Relaxed crystal structures

NaMo3Se3 (P63/m), relaxed in r2SCAN:
{"group": "P6_3/m", "cell": {"a": 8.781, "c": 4.481}, "sites": [["Na", "2c", "1/3", "2/3", 0.25], ["Mo", "6h", 0.0445, 0.1911, 0.25], ["Se", "6h", 0.3816, 0.2933, 0.25]]}

TlMo3Se3 (P63/m), relaxed in PBEsol:
{"group": "P6_3/m", "cell": {"a": 8.895, "c": 4.471}, "sites": [["Tl", "2c", "1/3", "2/3", 0.25], ["Mo", "6h", 0.0332, 0.1856, 0.25], ["Se", "6h", 0.3663, 0.2993, 0.25]]}

CuMo3S3 (P63/mmc), relaxed in r2SCAN:
{"group": "P6_3/mmc", "cell": {"a": 8.736, "c": 4.429}, "sites": [["Cu", "2c", "1/3", "2/3", 0.25], ["Mo", "6h", 0.8981, 0.7962, 0.25], ["S", "6h", 0.1882, 0.3764, 0.25]]}

Mo3S4 (P63/m), relaxed in r2SCAN:
{"group": "P6_3/m", "cell": {"a": 9.566, "c": 3.248}, "sites": [["S", "2c", "1/3", "2/3", 0.25], ["Mo", "6h", 0.4898, 0.1091, 0.25], ["S", "6h", 0.3462, 0.2918, 0.25]]}

Mo3AsSe3 (P63/m), relaxed in PBE:
{"group": "P6_3/m", "cell": {"a": 9.905, "c": 3.367}, "sites": [["As", "2c", "1/3", "2/3", 0.25], ["Mo", "6h", 0.4951, 0.1091, 0.25], ["Se", "6h", 0.336, 0.2823, 0.25]]}

Mo3CS3 (P63/m), relaxed in PBE:
{"group": "P6_3/m", "cell": {"a": 9.117, "c": 3.136}, "sites": [["C", "2c", "1/3", "2/3", 0.25], ["Mo", "6h", 0.5088, 0.1382, 0.25], ["S", "6h", 0.3349, 0.292, 0.25]]}

Mo3Se4 (P63/m), relaxed in r2SCAN:
{"group": "P6_3/m", "cell": {"a": 9.968, "c": 3.393}, "sites": [["Se", "2c", "1/3", "2/3", 0.25], ["Mo", "6h", 0.49, 0.1033, 0.25], ["Se", "6h", 0.3399, 0.2845, 0.25]]}
